Relaxed structures from a DFT study of In on Hf's site near the interface of amorphous HfO2 on amorphous InGaZn4O7

They can include metastable forms and reference structures, such as a clean host or a free molecule. Learned potentials proposed many of the starting structures, and made any amorphous part.

A periodic cell (Ga11Hf39In12O157Zn44, charge -1), relaxed in r2SCAN:
263
Lattice="11 0 0 0 11 0 0 0 26.5684" pbc="T T T"
O 4.37 8.628 0.143
O 10.922 7.152 0.578
O 2.918 6.513 0.665
In 1.494 2.528 0.826
O 6.76 8.99 0.911
O 9.701 9.535 0.876
Zn 0.168 10.799 1.038
Zn 7.323 7.126 1.118
O 6.158 5.564 1.328
Zn 5.899 1.804 1.403
Zn 2.833 8.391 1.447
O 1.303 4.487 1.465
O 5.157 10.99 1.543
O 1.825 9.97 1.608
In 7.972 10.537 1.581
O 10.876 1.597 2.009
Zn 4.406 6.051 1.952
Zn 3.319 0.066 2.174
Zn 10.153 7.969 2.188
O 7.808 1.458 2.324
O 2.638 1.879 2.462
Zn 5.532 9.155 2.508
O 5.437 3.225 2.608
O 8.915 4.141 2.667
Zn 6.938 4.381 2.689
Ga 9.315 2.375 2.762
O 8.417 7.269 2.786
O 4.233 7.819 2.88
Zn 1.477 5.179 3.213
O 3.46 5.425 3.6
O 7.051 9.964 3.58
Zn 0.997 1.845 3.704
In 3.75 3.225 3.73
O 0.122 6.507 3.656
O 10.261 9.177 3.915
O 3.999 10.594 4.026
In 9.057 5.722 4.118
Zn 5.8 0.257 4.371
O 1.731 3.529 4.434
O 9.972 1.883 4.504
Zn 8.21 8.7 4.462
O 7.111 4.883 4.621
Ga 3.629 7.049 4.599
O 2.198 8.355 4.581
Zn 10.15 10.946 4.724
Ga 0.411 7.959 4.764
O 5.03 2.064 5.037
O 1.277 0.303 5.089
Ga 2.744 10.034 5.171
Zn 6.381 3.358 5.454
O 8.291 7.203 5.672
O 5.066 7.378 5.703
Zn 1.056 4.69 5.91
O 10.059 4.963 5.86
Zn 9.572 3.069 6.097
Zn 6.547 6.143 6.094
O 8.914 10.389 6.113
O 2.394 6.091 6.244
O 6.027 10.844 6.373
Ga 1.191 1.351 6.644
O 0.105 7.935 6.57
O 7.783 2.414 6.722
Zn 5.386 8.985 6.728
Zn 4.684 1.29 6.764
Ga 7.704 0.496 6.944
O 0.469 2.997 6.915
O 5.373 4.5 6.858
O 3.311 9.489 6.882
In 9.486 6.578 7.331
O 2.861 1.123 7.398
Zn 3.728 5.288 7.443
Zn 10.223 9.563 7.39
Zn 2.003 7.662 7.535
O 0.107 0.307 7.71
O 7.654 5.514 7.952
O 6.378 8.337 8.319
In 6.602 3.64 8.399
O 5.25 2.006 8.491
Ga 2.676 10.45 8.468
Zn 0.661 3.88 8.713
O 10.72 5.574 8.731
O 7.72 0.265 8.756
O 2.631 4.128 8.832
O 3.51 6.896 8.802
O 9.427 8.379 8.758
O 1.458 9.086 8.821
Zn 3.332 2.344 9.206
Zn 4.661 8.348 9.412
Ga 0.252 0.918 9.454
Zn 5.745 0.549 9.646
In 6.77 6.445 9.59
O 4.21 10.234 9.585
O 2.058 0.758 9.834
O 10.699 2.597 9.805
In 7.73 9.34 9.8
O 5.367 4.882 9.991
O 7.392 3.106 10.381
In 3.299 5.505 10.392
In 10.992 8.935 10.351
O 10.127 10.868 10.401
Zn 8.273 1.331 10.455
Ga 10.31 5.913 10.471
O 6.07 7.981 10.818
O 8.454 6.116 10.87
O 4.112 2.053 11.022
O 0.57 7.092 11.1
O 6.897 10.968 11.102
Zn 5.598 3.336 11.332
O 8.958 8.863 11.497
In 3.343 10.94 11.538
Zn 8.432 4.256 11.621
O 10.432 4.541 11.717
Zn 10.772 2.618 11.773
O 1.6 9.747 11.918
O 2.297 4.544 11.976
O 3.732 6.858 12.057
O 9.09 1.58 12.305
Zn 2.089 7.928 12.289
Zn 9.434 10.61 12.281
Zn 2.751 2.631 12.357
Ga 5.192 7.912 12.525
Zn 8.339 7.392 12.563
O 4.72 9.678 12.582
O 1.036 1.764 12.914
Zn 6.363 10.765 12.968
O 5.153 3.987 13.113
Zn 0.559 5.454 13.083
O 6.561 7.03 13.392
O 3.74 0.858 13.457
O 8.171 4.082 13.527
Zn 3.5 5.128 13.457
Zn 1.08 10.794 13.715
O 6.55 1.606 13.781
Ga 8.285 2.257 13.894
Zn 6.465 5.069 13.943
O 9.598 6.667 13.862
O 1.44 7.044 13.856
O 10.228 9.934 13.901
O 2.943 3.142 14.339
O 7.224 9.597 14.265
Zn 10.831 8.099 14.4
O 10.915 4.221 14.576
Zn 4.019 10.182 14.647
Hf 4.799 2.222 14.654
O 4.519 8.191 14.822
Hf 1.117 2.641 14.93
O 2.145 9.595 14.905
O 9.378 1.538 15.196
O 3.225 5.663 15.247
Hf 9.274 5.23 15.292
Hf 8.79 10.303 15.41
O 7.271 5.877 15.53
Hf 6.544 7.857 15.512
O 1.043 0.806 15.555
Hf 2.62 7.575 15.645
O 4.739 0.724 16.023
O 5.112 3.757 16.02
O 8.483 8.342 16.131
O 8.178 3.738 16.192
O 0.668 7.866 16.234
O 7.54 0.497 16.503
O 1.772 3.327 16.734
O 10.284 9.959 16.673
Hf 1.35 10.285 16.902
Hf 3.37 4.629 16.989
O 5.593 6.684 17.036
O 5.915 9.197 16.984
O 9.743 5.997 17.055
Hf 8.706 2.086 17.248
O 2.994 9.021 17.204
Hf 6.609 4.791 17.344
Hf 10.128 7.971 17.527
Hf 5.849 0.143 17.64
O 3.017 6.524 17.616
O 1.925 0.767 18.094
O 10.203 3.533 18.105
Hf 4.546 8.041 18.121
O 10.163 1.044 18.283
O 7.23 2.954 18.335
O 4.843 4.434 18.449
Hf 0.9 2.381 18.502
O 0.423 9.328 18.689
O 7.68 5.882 18.752
O 8.752 8.724 18.934
O 7.517 0.403 18.964
O 4.803 9.963 18.998
O 2.317 3.912 19.101
O 5.094 1.585 19.198
Hf 9.534 5.15 19.188
O 0.041 6.73 19.201
Hf 9.347 10.658 19.569
O 5.588 7.458 19.823
Hf 4.165 3.349 20.038
In 1.684 5.672 20.181
Hf 7.175 2.059 20.306
Hf 7.623 7.723 20.275
O 8.571 3.673 20.43
O 0.576 2.089 20.513
O 2.739 7.589 20.538
Hf 1.121 8.873 20.456
Hf 4.351 0.07 20.553
O 2.39 10.42 20.603
O 8.946 1.167 20.859
O 10.79 4.699 20.859
O 8.878 6.441 21.001
O 3.301 1.789 21.117
O 5.859 3.486 21.107
O 10.847 10.41 21.057
O 3.517 4.994 21.26
O 8.305 9.567 21.298
O 6.142 0.577 21.44
Hf 9.947 2.797 21.599
Hf 4.634 7.406 21.658
Hf 1.561 0.859 21.837
O 4.684 9.488 21.863
O 10.925 7.981 22.053
O 6.666 8.014 22.153
O 1.321 5.922 22.445
Hf 10.123 5.929 22.513
O 7.799 2.56 22.713
O 5.707 5.926 22.662
Hf 6.571 10.055 22.685
Hf 9.869 9.896 22.845
O 1.628 3.16 22.907
O 10.813 1.152 22.997
Hf 6.475 4.098 22.984
O 1.555 9.708 22.97
Hf 2.837 4.615 23.153
O 10.225 3.947 23.284
O 3.522 7.364 23.367
O 8.211 5.492 23.488
Hf 1.478 7.705 23.497
O 4.567 3.497 23.642
O 8.251 10.893 23.585
O 2.477 0.942 23.717
O 8.82 8.261 23.773
Hf 7.06 7.11 24.087
O 5.682 0.635 24.257
Hf 0.422 2.512 24.523
O 10.914 6.74 24.544
O 6.03 8.932 24.503
Hf 7.708 1.526 24.65
O 10.747 9.693 24.744
Hf 4.042 1.885 24.855
O 2.429 5.697 24.872
Hf 1.816 10.455 24.939
O 7.112 3.587 25.005
Zn 9.052 4.18 24.958
O 9.478 2.108 25.182
O 5.561 6.145 25.27
O 2.113 8.458 25.303
O 2.321 2.943 25.512
Hf 3.872 7.186 25.462
Hf 9.806 8.128 25.659
O 3.614 0.044 25.81
O 10.91 4.146 25.79
O 8.147 7.029 25.916
O 0.808 0.893 26.03
Hf 5.519 10.201 26.072
O 7.219 0.439 26.346
Zn 5.847 4.424 26.281
O 5.008 2.648 26.423
Hf 1.051 5.677 26.414

A periodic cell (Ga11Hf39In12O157Zn44, net moment 1 μB), relaxed in r2SCAN:
263
Lattice="11 0 0 0 11 0 0 0 26.5684" pbc="T T T"
O 4.385 8.628 0.141
O 10.939 7.141 0.582
O 2.938 6.507 0.669
In 1.418 2.546 0.853
O 6.749 8.987 0.938
O 9.7 9.514 0.888
Zn 0.138 10.801 1.049
Zn 7.333 7.136 1.136
O 6.16 5.582 1.342
Zn 5.922 1.803 1.432
O 1.857 9.996 1.449
O 5.158 0.01 1.521
O 1.278 4.508 1.484
Zn 2.847 8.391 1.451
In 7.979 10.515 1.614
O 10.831 1.586 2.026
Zn 4.403 6.049 1.98
Zn 3.311 0.089 2.142
Zn 10.155 7.944 2.2
O 7.779 1.454 2.329
O 2.601 1.882 2.469
O 5.371 3.262 2.543
Zn 5.516 9.161 2.527
O 8.878 4.139 2.685
Zn 6.902 4.382 2.714
Ga 9.28 2.376 2.79
O 8.412 7.276 2.8
O 4.215 7.825 2.887
Zn 1.459 5.196 3.23
O 3.446 5.432 3.617
O 7.036 9.969 3.592
Zn 0.972 1.857 3.72
In 3.72 3.229 3.733
O 0.101 6.523 3.664
O 10.253 9.192 3.917
O 3.98 10.602 3.995
In 9.031 5.728 4.133
Zn 5.78 0.259 4.379
O 1.707 3.542 4.443
O 9.95 1.89 4.521
Zn 8.205 8.722 4.495
O 7.074 4.895 4.628
Ga 3.605 7.055 4.623
O 2.181 8.371 4.573
Zn 10.144 10.954 4.739
Ga 0.396 7.971 4.776
O 5.025 2.083 5.018
O 1.266 0.315 5.088
Ga 2.737 10.048 5.164
Zn 6.368 3.373 5.493
O 8.268 7.209 5.682
O 5.048 7.396 5.712
Zn 1.04 4.707 5.921
O 10.04 4.974 5.867
Zn 9.561 3.081 6.117
Zn 6.521 6.158 6.112
O 8.887 10.386 6.106
O 2.383 6.11 6.254
O 6.007 10.861 6.373
Ga 1.181 1.368 6.643
O 0.087 7.944 6.579
O 7.769 2.426 6.729
Zn 4.674 1.317 6.759
Zn 5.364 8.998 6.751
Ga 7.688 0.507 6.94
O 0.461 3.014 6.923
O 5.349 4.513 6.877
O 3.303 9.512 6.874
In 9.464 6.588 7.34
O 2.853 1.145 7.391
Zn 10.206 9.576 7.388
Zn 3.709 5.309 7.474
Zn 1.986 7.672 7.553
O 0.083 0.325 7.698
O 7.627 5.535 7.969
O 6.354 8.352 8.343
In 6.583 3.662 8.422
O 5.238 2.022 8.491
Ga 2.672 10.47 8.461
Zn 0.648 3.893 8.724
O 10.7 5.583 8.73
O 7.707 0.276 8.75
O 3.492 6.911 8.832
O 9.408 8.394 8.758
O 1.448 9.111 8.815
O 2.614 4.152 8.864
Zn 3.322 2.365 9.205
Ga 0.24 0.931 9.444
Zn 4.645 8.361 9.454
Zn 5.746 0.561 9.635
In 6.747 6.466 9.615
O 4.202 10.255 9.584
O 2.047 0.782 9.823
O 10.677 2.605 9.806
In 7.714 9.351 9.806
O 5.354 4.894 10.015
In 10.97 8.949 10.332
Zn 8.278 1.35 10.438
O 7.38 3.119 10.396
In 3.294 5.517 10.431
O 10.112 10.883 10.391
Ga 10.297 5.924 10.469
O 8.444 6.125 10.875
O 6.056 7.998 10.856
O 4.096 2.083 11.022
O 0.564 7.108 11.074
O 6.903 10.988 11.097
Zn 5.588 3.35 11.353
O 8.951 8.872 11.499
In 3.336 10.972 11.526
Zn 8.427 4.269 11.628
O 10.427 4.552 11.714
Zn 10.772 2.628 11.77
O 1.591 9.776 11.905
O 2.294 4.573 12.037
O 3.724 6.878 12.081
Zn 2.08 7.946 12.216
O 9.09 1.592 12.299
Zn 9.427 10.623 12.267
Zn 2.754 2.651 12.377
Zn 8.318 7.397 12.555
Ga 5.171 7.937 12.589
O 4.719 9.725 12.578
O 1.031 1.792 12.93
Zn 6.385 10.769 12.954
O 5.149 3.996 13.144
Zn 0.577 5.441 13.067
O 3.721 0.914 13.447
O 6.565 7.02 13.408
O 8.177 4.09 13.542
Zn 3.494 5.117 13.555
Zn 1.062 10.827 13.687
O 6.551 1.606 13.785
O 1.421 7.082 13.803
Ga 8.282 2.262 13.878
O 9.577 6.665 13.862
O 10.222 9.946 13.889
Zn 6.477 5.077 13.959
O 7.197 9.584 14.277
O 2.95 3.181 14.372
Zn 10.788 8.103 14.361
O 10.929 4.236 14.591
Zn 4.061 10.229 14.601
Hf 4.807 2.224 14.663
O 4.532 8.188 14.721
Hf 1.128 2.655 14.947
O 2.18 9.647 14.858
O 9.353 1.526 15.187
Hf 9.283 5.238 15.3
O 3.172 5.711 15.365
Hf 8.773 10.293 15.399
Hf 2.607 7.652 15.492
Hf 6.53 7.839 15.53
O 1.02 0.812 15.56
O 7.27 5.877 15.578
O 4.756 0.685 16.008
O 5.119 3.749 16.029
O 8.476 8.331 16.132
O 8.199 3.743 16.208
O 0.674 7.893 16.189
O 7.549 0.462 16.535
O 10.28 9.96 16.653
O 1.792 3.301 16.762
Hf 1.34 10.257 16.865
O 5.463 6.612 17.017
O 5.883 9.127 17.001
Hf 3.388 4.593 17.064
O 9.793 5.99 17.068
Hf 8.738 2.069 17.217
O 2.959 8.859 17.168
Hf 6.617 4.743 17.359
Hf 10.137 7.971 17.507
Hf 5.845 0.075 17.645
O 1.937 0.702 18.077
O 10.238 3.507 18.099
O 2.988 6.307 18.058
Hf 4.486 7.944 18.182
O 10.152 1.018 18.297
O 7.245 2.876 18.317
Hf 0.919 2.319 18.506
O 4.896 4.317 18.481
O 7.705 5.842 18.745
O 0.42 9.332 18.654
O 8.776 8.68 18.94
O 7.49 0.296 19.001
O 4.748 9.901 18.984
O 2.361 3.761 19.136
O 5.095 1.519 19.21
Hf 9.58 5.123 19.189
O 0.08 6.777 19.23
Hf 9.347 10.62 19.572
O 5.637 7.418 19.83
In 1.85 5.716 19.951
Hf 4.179 3.271 20.064
Hf 7.192 2.004 20.273
Hf 7.659 7.677 20.284
O 8.597 3.632 20.408
Hf 1.105 8.809 20.408
O 0.609 2.025 20.526
O 2.801 7.643 20.534
Hf 4.359 0.003 20.56
O 2.391 10.361 20.594
O 10.857 4.668 20.818
O 8.951 1.132 20.864
O 8.911 6.388 21.018
O 5.896 3.421 21.117
O 10.869 10.368 21.056
O 3.331 1.707 21.185
O 3.588 5.037 21.19
O 8.335 9.528 21.31
O 6.163 0.537 21.441
Hf 9.98 2.76 21.577
Hf 4.668 7.38 21.65
Hf 1.573 0.769 21.84
O 4.709 9.453 21.888
O 10.945 7.989 22.067
O 6.696 7.981 22.156
O 1.368 5.959 22.406
Hf 10.235 5.884 22.464
O 5.755 5.893 22.662
Hf 6.606 10.023 22.681
O 7.86 2.55 22.759
Hf 9.898 9.856 22.849
O 10.834 1.163 22.986
O 1.736 3.25 22.976
Hf 6.496 4.06 22.959
O 1.593 9.74 23.019
Hf 2.923 4.723 23.107
O 10.303 3.926 23.248
O 3.546 7.292 23.358
O 8.253 5.422 23.545
Hf 1.507 7.72 23.494
O 4.605 3.498 23.636
O 8.284 10.864 23.591
O 2.392 0.995 23.784
O 8.841 8.237 23.78
Hf 7.098 7.088 24.093
O 5.72 0.635 24.254
Hf 0.541 2.495 24.495
O 10.96 6.726 24.544
O 6.058 8.907 24.505
Hf 7.729 1.468 24.658
Hf 4.036 1.887 24.815
O 10.767 9.67 24.76
Zn 9.106 4.116 24.88
O 2.477 5.67 24.889
O 7.125 3.543 25.038
Hf 1.824 10.445 25.014
O 9.503 2.162 25.16
O 5.592 6.131 25.269
O 2.151 8.435 25.301
Hf 3.897 7.173 25.473
O 2.417 2.893 25.622
Hf 9.829 8.103 25.667
O 3.658 0.051 25.778
O 10.996 4.106 25.765
O 8.154 7.03 25.932
O 0.779 0.901 26.036
Hf 5.548 10.186 26.072
O 7.277 0.386 26.342
Zn 5.899 4.47 26.298
O 5.172 2.656 26.367
Hf 1.082 5.676 26.41

A periodic cell (Ga11Hf39In12O157Zn44, net moment 1 μB), relaxed in r2SCAN:
263
Lattice="11 0 0 0 11 0 0 0 26.5684" pbc="T T T"
O 4.378 8.621 0.146
O 10.929 7.152 0.582
O 2.925 6.51 0.665
In 1.515 2.524 0.826
O 6.766 8.99 0.92
O 9.71 9.535 0.878
Zn 0.18 10.798 1.038
Zn 7.327 7.126 1.123
O 6.163 5.563 1.329
Zn 5.902 1.805 1.416
Zn 2.839 8.39 1.446
O 1.318 4.481 1.468
O 5.164 10.99 1.549
O 1.831 9.967 1.618
In 7.98 10.538 1.584
O 10.887 1.598 2.006
Zn 4.41 6.045 1.954
Zn 3.327 0.061 2.182
Zn 10.161 7.97 2.192
O 7.815 1.461 2.319
O 2.649 1.876 2.467
Zn 5.54 9.158 2.517
O 5.441 3.227 2.619
O 8.92 4.14 2.669
Zn 6.944 4.38 2.69
Ga 9.324 2.375 2.756
O 8.423 7.268 2.792
O 4.243 7.817 2.879
Zn 1.481 5.172 3.219
O 3.463 5.426 3.607
O 7.058 9.967 3.59
Zn 1.003 1.84 3.703
In 3.753 3.224 3.738
O 0.126 6.5 3.664
O 10.267 9.17 3.922
O 4.009 10.582 4.033
In 9.064 5.716 4.121
Zn 5.805 0.254 4.382
O 1.734 3.522 4.442
Zn 8.211 8.683 4.449
O 9.974 1.879 4.501
O 7.115 4.88 4.626
Ga 3.644 7.055 4.589
O 2.205 8.346 4.596
Zn 10.151 10.943 4.713
Ga 0.417 7.951 4.77
O 5.033 2.06 5.047
O 1.284 0.299 5.091
Ga 2.748 10.029 5.175
Zn 6.382 3.356 5.453
O 8.293 7.2 5.679
O 5.068 7.373 5.713
Zn 1.053 4.678 5.915
O 10.058 4.954 5.868
Zn 9.572 3.06 6.093
Zn 6.551 6.137 6.095
O 8.922 10.401 6.116
O 2.383 6.075 6.267
O 6.026 10.846 6.393
Ga 1.196 1.343 6.645
O 0.106 7.93 6.578
O 7.779 2.415 6.735
Zn 5.393 8.983 6.726
Zn 4.683 1.298 6.776
Ga 7.708 0.499 6.943
O 0.463 2.982 6.925
O 5.375 4.488 6.871
O 3.315 9.488 6.89
In 9.489 6.564 7.331
O 2.864 1.122 7.412
Zn 3.725 5.271 7.441
Zn 10.213 9.555 7.374
Zn 2.004 7.649 7.534
O 0.145 0.27 7.722
O 7.653 5.511 7.967
O 6.383 8.336 8.333
In 6.606 3.633 8.405
O 5.238 2.005 8.523
Ga 2.672 10.444 8.467
Zn 0.654 3.871 8.718
O 10.718 5.569 8.744
O 7.728 0.261 8.758
O 3.525 6.885 8.803
O 9.434 8.376 8.763
O 2.627 4.116 8.86
O 1.494 9.056 8.853
Zn 3.331 2.334 9.223
Zn 4.655 8.347 9.401
Ga 0.253 0.908 9.456
Zn 5.767 0.512 9.607
In 6.757 6.445 9.594
O 4.209 10.232 9.603
O 2.059 0.755 9.846
O 10.681 2.58 9.804
In 7.745 9.331 9.8
O 5.364 4.879 10.021
In 10.991 8.917 10.334
O 7.38 3.093 10.394
In 3.301 5.514 10.392
O 10.14 10.853 10.414
Zn 8.27 1.323 10.459
Ga 10.299 5.904 10.479
O 6.056 7.99 10.829
O 8.44 6.115 10.88
O 4.079 2.046 11.089
O 0.55 7.088 11.126
O 6.894 10.954 11.092
Zn 5.593 3.327 11.35
O 8.954 8.858 11.51
In 3.337 10.944 11.526
Zn 8.415 4.253 11.621
O 10.417 4.527 11.718
Zn 10.729 2.6 11.769
O 1.618 9.741 11.945
O 2.281 4.582 11.983
O 3.73 6.871 12.078
O 9.069 1.551 12.32
Zn 2.678 2.675 12.311
Zn 2.064 7.907 12.307
Zn 9.466 10.593 12.291
Ga 5.199 7.913 12.521
Zn 8.338 7.382 12.567
O 4.755 9.709 12.632
O 1.014 1.756 12.899
Zn 6.452 10.762 12.961
O 5.15 3.989 13.133
Zn 0.551 5.433 13.083
O 6.553 7.041 13.418
O 3.623 0.766 13.541
O 8.164 4.067 13.528
Zn 3.507 5.133 13.456
Zn 1.115 10.771 13.706
O 6.528 1.604 13.771
Ga 8.275 2.247 13.909
Zn 6.473 5.071 13.945
O 9.588 6.64 13.864
O 1.431 7.018 13.881
O 10.253 9.915 13.917
O 2.934 3.082 14.282
O 7.242 9.594 14.282
Zn 10.809 8.068 14.399
O 10.918 4.191 14.574
Zn 4.06 10.123 14.593
Hf 4.793 2.22 14.672
O 4.5 8.2 14.835
Hf 1.094 2.593 14.926
O 2.197 9.558 14.89
O 9.402 1.533 15.194
Hf 9.278 5.199 15.294
O 3.226 5.627 15.255
Hf 8.818 10.308 15.422
O 1.048 0.741 15.528
O 7.279 5.864 15.54
Hf 6.587 7.853 15.534
Hf 2.607 7.536 15.671
O 4.756 0.674 15.986
O 5.082 3.705 16.038
O 8.502 8.332 16.131
O 8.168 3.713 16.187
O 0.669 7.912 16.231
O 7.542 0.504 16.484
O 1.789 3.281 16.701
O 10.273 9.964 16.722
Hf 1.357 10.266 16.93
Hf 3.361 4.607 17.022
O 9.763 5.994 17.035
O 5.588 6.684 17.022
O 5.931 9.189 16.991
O 3.001 9.01 17.208
Hf 8.701 2.075 17.27
Hf 6.618 4.788 17.356
Hf 5.859 0.142 17.639
O 3.009 6.519 17.607
Hf 10.137 7.955 17.556
O 1.925 0.76 18.089
O 10.215 3.531 18.092
Hf 4.558 8.04 18.129
O 10.178 1.047 18.291
O 7.236 2.967 18.346
Hf 0.9 2.378 18.51
O 4.85 4.445 18.454
O 7.692 5.871 18.728
O 0.45 9.305 18.708
O 7.54 0.424 18.94
O 8.758 8.723 18.934
O 4.813 9.965 18.994
O 2.326 3.925 19.063
O 5.102 1.584 19.184
Hf 9.538 5.138 19.191
O 0.037 6.702 19.183
Hf 9.359 10.654 19.578
O 5.603 7.462 19.826
Hf 4.175 3.355 20.047
In 1.681 5.67 20.195
Hf 7.185 2.062 20.317
Hf 7.633 7.741 20.298
O 8.583 3.67 20.429
O 0.584 2.098 20.512
O 2.752 7.585 20.535
Hf 1.148 8.89 20.489
Hf 4.362 0.078 20.55
O 2.403 10.44 20.607
O 8.954 1.168 20.86
O 10.794 4.697 20.863
O 8.878 6.437 20.997
O 3.312 1.8 21.108
O 5.868 3.491 21.105
O 10.854 10.419 21.061
O 3.501 4.967 21.265
O 8.313 9.571 21.291
O 6.152 0.582 21.435
Hf 9.953 2.797 21.61
Hf 4.643 7.417 21.667
Hf 1.572 0.876 21.848
O 4.691 9.497 21.862
O 10.933 7.974 22.052
O 6.672 8.028 22.165
O 1.324 5.912 22.45
Hf 10.122 5.932 22.52
O 5.715 5.931 22.649
O 7.803 2.565 22.706
Hf 6.569 10.068 22.701
O 1.622 3.133 22.903
Hf 9.88 9.9 22.854
O 10.821 1.149 23.006
Hf 6.479 4.105 22.989
O 1.556 9.695 22.958
Hf 2.827 4.593 23.163
O 10.226 3.95 23.291
O 3.528 7.366 23.368
O 8.215 5.497 23.49
Hf 1.482 7.694 23.507
O 4.571 3.497 23.641
O 8.26 10.9 23.581
O 2.516 0.92 23.704
O 8.828 8.267 23.776
Hf 7.067 7.116 24.095
O 5.692 0.631 24.249
Hf 0.414 2.512 24.538
O 10.913 6.739 24.547
O 6.033 8.934 24.509
Hf 7.71 1.526 24.657
O 10.76 9.693 24.746
Hf 4.055 1.881 24.858
O 2.426 5.701 24.87
Hf 1.831 10.453 24.933
O 7.119 3.588 25.003
Zn 9.055 4.187 24.968
O 9.479 2.108 25.192
O 5.569 6.139 25.263
O 2.124 8.459 25.305
O 2.328 2.944 25.498
Hf 3.88 7.181 25.464
Hf 9.813 8.131 25.666
O 3.623 0.045 25.818
O 10.912 4.147 25.796
O 8.152 7.034 25.92
O 0.823 0.892 26.025
Hf 5.524 10.198 26.084
O 7.228 0.431 26.341
Zn 5.856 4.423 26.285
O 5.022 2.644 26.425
Hf 1.057 5.675 26.423
